Relaxed surfaces of BaSr3W4N8O4 (P1)

Miller indices refer to the conventional cell with roughly a = 5.6 Å, b = 5.6 Å, c = 8.6 Å, alpha = 90.0°, beta = 90.0°, gamma = 90.0°. A slab's termination, or an adsorbate's site, needn't be the most stable one. Unless it was free, the lattice is the bulk crystal's, which may come from another functional.

A (001) slab (4 Ba, 32 N, 16 O, 12 Sr and 16 W atoms), relaxed in r2SCAN with the first 28 atoms held:
80
Lattice="7.8868 0 0 0.0224 7.8972 0 0 0 32.8312" pbc="T T F"
N 1.921 1.912 14.123
N 6.057 2.057 14.113
N 5.876 5.86 14.123
N 2.125 6.006 14.113
Ba 3.984 3.907 14.447
Ba 0.052 7.855 14.447
Sr 0.082 3.947 14.54
Sr 4.036 7.896 14.54
O 4.008 1.853 16.282
O 2.072 3.916 16.304
O 0.076 5.801 16.282
O 6.026 7.865 16.304
N 0.058 1.96 16.545
N 5.974 3.92 16.527
N 4.013 5.909 16.545
N 2.042 7.868 16.527
W 1.91 1.976 16.738
W 5.949 2.071 16.74
W 5.865 5.924 16.738
W 2.017 6.02 16.74
N 5.836 1.913 18.503
N 2.09 2.076 18.499
N 1.903 5.862 18.503
N 6.045 6.024 18.499
Sr 3.92 0.014 18.823
Sr 0.018 0.059 18.829
Sr 3.972 4.007 18.829
Sr 7.874 3.962 18.823
N 0.03 1.96 7.686
N 5.95 3.934 7.687
N 3.985 5.909 7.686
N 2.018 7.882 7.687
W 1.844 1.799 7.987
W 6.106 2.122 7.994
W 5.798 5.747 7.987
W 2.174 6.071 7.994
N 5.825 1.843 9.711
N 2.132 2.085 9.701
N 1.893 5.791 9.711
N 6.087 6.033 9.701
Sr 0.029 3.928 10.272
Sr 3.989 3.941 10.265
Sr 0.057 7.889 10.265
Sr 3.983 7.876 10.272
O 0.035 1.957 11.858
O 5.945 3.94 11.871
O 3.99 5.906 11.858
O 2.013 7.889 11.871
N 3.977 1.955 12.13
N 2.007 3.936 12.118
N 0.044 5.904 12.131
N 5.961 7.884 12.117
W 5.898 1.903 12.358
W 2.057 2.015 12.364
W 1.966 5.852 12.358
W 6.011 5.963 12.364
O 1.942 0.039 20.444
O 7.891 2.064 20.442
O 5.897 3.987 20.444
O 3.959 6.013 20.442
N 5.911 0.032 20.858
N 3.934 1.999 20.872
N 1.978 3.98 20.858
N 7.889 5.948 20.873
W 5.938 1.92 20.991
W 2.052 1.976 21.009
W 2.006 5.869 20.991
W 6.007 5.925 21.009
N 1.791 1.769 22.749
N 6.171 2.194 22.711
N 5.745 5.717 22.749
N 2.239 6.143 22.711
Sr 4.007 0.011 22.931
Sr 0.075 3.959 22.93
Ba 3.816 3.762 23.551
Ba 7.771 7.711 23.551
O 5.424 0.491 24.888
O 4.46 1.434 24.892
O 1.492 4.439 24.888
O 0.528 5.382 24.891

A (011) slab (3 Ba, 24 N, 12 O, 9 Sr and 12 W atoms), relaxed in r2SCAN with the first 20 atoms held:
60
Lattice="5.5726 0 0 -0.0147 10.2723 0 0 0 28.6282" pbc="T T F"
W 0.052 4.548 12.593
W 2.708 9.621 12.638
N 5.559 2.969 13.419
N 2.74 8.036 13.434
N 1.431 0.245 13.633
N 1.352 5.428 13.586
N 4.13 5.448 13.6
N 4.21 0.237 13.654
Sr 5.514 7.847 13.743
Sr 2.818 2.691 13.757
W 2.838 5.992 14.815
W 5.506 0.793 14.87
O 1.501 1.936 15.798
O 1.264 7.132 15.773
O 4.066 7.201 15.835
O 4.245 1.963 15.881
Ba 0.028 4.255 16.005
N 2.802 4.624 15.961
Sr 2.727 9.336 16.035
N 5.547 9.695 15.992
W 0 1.584 8.037
W 2.764 6.709 8.105
N 1.424 2.481 8.726
N 4.142 2.477 8.744
N -0.01 10.21 8.706
N 2.75 5.059 8.762
N 1.334 7.61 8.769
N 4.208 7.586 8.789
Sr 5.553 4.859 9.087
Sr 2.777 9.979 9.105
W 2.792 3.044 10.047
W 5.549 8.139 10.114
N 2.782 1.62 11.103
O 1.334 4.103 11.052
O 4.148 4.133 11.059
N -0.004 6.707 11.148
O 1.429 9.198 11.073
O 4.168 9.201 11.089
Ba -0.002 1.234 11.375
Sr 2.775 6.276 11.433
W 2.763 2.374 17.383
W 0.006 7.591 17.361
N 2.766 0.745 18.103
N 5.534 5.979 18.134
N 1.375 3.2 18.338
N 1.416 8.402 18.276
N 4.166 8.449 18.293
N 4.172 3.199 18.357
Sr 5.559 0.608 18.668
Sr 2.785 5.74 18.691
W 2.784 9.066 19.723
W 5.554 3.865 19.792
O 1.402 10.056 20.449
O 1.338 4.917 20.465
O 4.191 4.878 20.501
O 4.088 10.136 20.472
Sr 2.766 2.005 20.737
N 2.804 7.586 20.695
N 0.022 2.417 20.796
Ba 0.007 7.213 20.946

A (010) slab (4 Ba, 32 N, 16 O, 12 Sr and 16 W atoms), relaxed in r2SCAN with the first 32 atoms held:
80
Lattice="10.2743 0 0 -4.2213 9.3582 0 0 0 27.007" pbc="T T F"
N 3.566 1.058 11.958
W 1.441 2.316 12.005
N 6.592 5.738 11.958
W 4.467 6.995 12.005
Ba 8.448 1.139 12.058
Sr 4.811 3.586 12.115
Ba 1.2 5.818 12.058
Sr -2.437 8.265 12.115
W 5.063 0.128 12.152
N -0.026 3.308 12.223
W 8.089 4.807 12.152
N 3 7.987 12.223
O 2.661 3.401 13.428
O 5.688 8.08 13.428
O 1.159 1.035 13.519
N 5.942 1.098 13.475
N 7.444 3.454 13.488
O 4.186 5.714 13.519
N -1.306 5.777 13.475
N 0.196 8.133 13.488
N 8.743 1.007 14.777
Sr 3.3 1.246 14.848
W 6.576 2.471 14.811
N 1.495 5.686 14.777
Sr 6.327 5.925 14.848
W -0.672 7.151 14.811
Sr -0.393 3.534 14.91
W 2.949 4.667 14.944
Sr 2.633 8.214 14.91
W 5.976 9.346 14.944
N 5.067 3.381 15.007
N -2.181 8.06 15.007
N 7.428 3.859 7.883
N 9.65 0.457 8.216
N 0.588 8.383 8.19
N 4.428 3.665 8.662
Sr 3.025 8.926 8.793
W 6.289 3.049 8.904
N 1.252 5.638 8.957
N -2.127 7.965 9.019
W -0.21 7.174 9.118
Sr -0.564 3.335 9.184
Sr 3.617 1.097 9.351
W 2.926 4.681 9.439
Sr 6.661 5.911 9.389
W -3.764 9.08 9.415
O -1.345 5.278 10.442
O 5.896 0.591 10.49
O 7.219 3.064 10.528
N 5.412 8.037 10.522
N 0.946 1.083 10.604
N 2.319 3.396 10.565
N 3.833 5.753 10.608
O 0.09 7.804 10.801
O 5.68 0.89 16.012
O -1.341 5.515 15.986
N 2.307 3.345 16.145
N 5.4 8.031 16.142
N 0.967 1.083 16.188
N 3.857 5.828 16.221
O 7.548 3.063 16.29
O 0.367 7.635 16.279
N 6.521 5.426 17.506
W -2.042 4.804 17.56
W 1.184 2.466 17.674
W 4.472 7.099 17.719
W 5.786 0.246 17.786
N -0.423 3.312 17.761
N 3 8.275 17.84
Sr 4.655 3.682 17.876
Sr -2.375 8.242 17.906
Ba 1.269 5.945 18.274
N -0.002 9.098 18.488
O 2.323 3.484 18.687
N 6.281 1.637 18.783
N -1.369 5.867 18.79
O 5.628 7.985 18.834
O 1.061 1.081 18.855
O 3.934 5.813 18.875
Ba 8.845 0.917 19.307

A (01-1) slab (3 Ba, 24 N, 12 O, 9 Sr and 12 W atoms), relaxed in r2SCAN with the first 20 atoms held:
60
Lattice="5.5726 0 0 0 10.2854 0 0 0 28.6198" pbc="T T F"
Sr 2.818 3.824 12.587
Sr 5.522 8.988 12.6
N 2.747 9.347 12.646
O 1.501 1.653 12.733
N 5.559 4.246 12.703
O 4.245 1.589 12.791
O 1.271 6.843 12.777
O 4.074 6.814 12.865
W 2.716 0.436 13.767
W 0.052 5.645 13.807
Ba 0.028 2.412 14.934
Sr 2.734 7.505 14.896
N 1.352 5.098 15.015
N 4.13 5.094 15.04
N 1.424 10.18 14.991
N 4.203 10.158 14.993
N 5.555 7.69 15.206
N 2.802 2.603 15.253
W 2.838 4.208 16.032
W 5.498 9.275 15.998
N 2.758 2.063 7.801
Sr 5.553 1.645 7.85
Sr 2.802 6.711 7.893
N 5.554 7.293 7.85
O 4.125 4.539 8.141
O 1.47 4.591 8.124
O 1.331 9.805 8.17
O 4.231 9.805 8.204
W 2.771 3.49 8.829
W 0.006 8.738 8.873
Sr 2.77 0.253 9.985
Ba 0.004 5.419 10.064
N 1.387 2.839 10.273
N 4.149 2.807 10.283
N 1.394 8.062 10.294
N 4.189 8.058 10.324
N 0.009 0.369 10.559
N 2.788 5.596 10.609
W 5.549 2.006 11.25
W 2.8 7.25 11.289
Sr 2.775 0.768 17.179
Sr 5.56 5.945 17.189
N 2.772 6.376 17.447
N 5.546 1.266 17.537
O 1.348 3.81 17.545
O 1.413 8.897 17.515
O 4.198 8.874 17.532
O 4.132 3.798 17.571
W 5.569 2.721 18.55
W 2.761 7.797 18.493
Sr 2.763 4.544 19.525
Ba 5.567 9.708 19.703
N 1.428 7.216 19.813
N 4.105 7.224 19.835
N 1.346 2.188 19.865
N 4.211 2.196 19.893
N 5.544 4.707 19.861
N 2.788 9.934 19.877
W 2.78 1.296 20.547
W 5.55 6.35 20.511
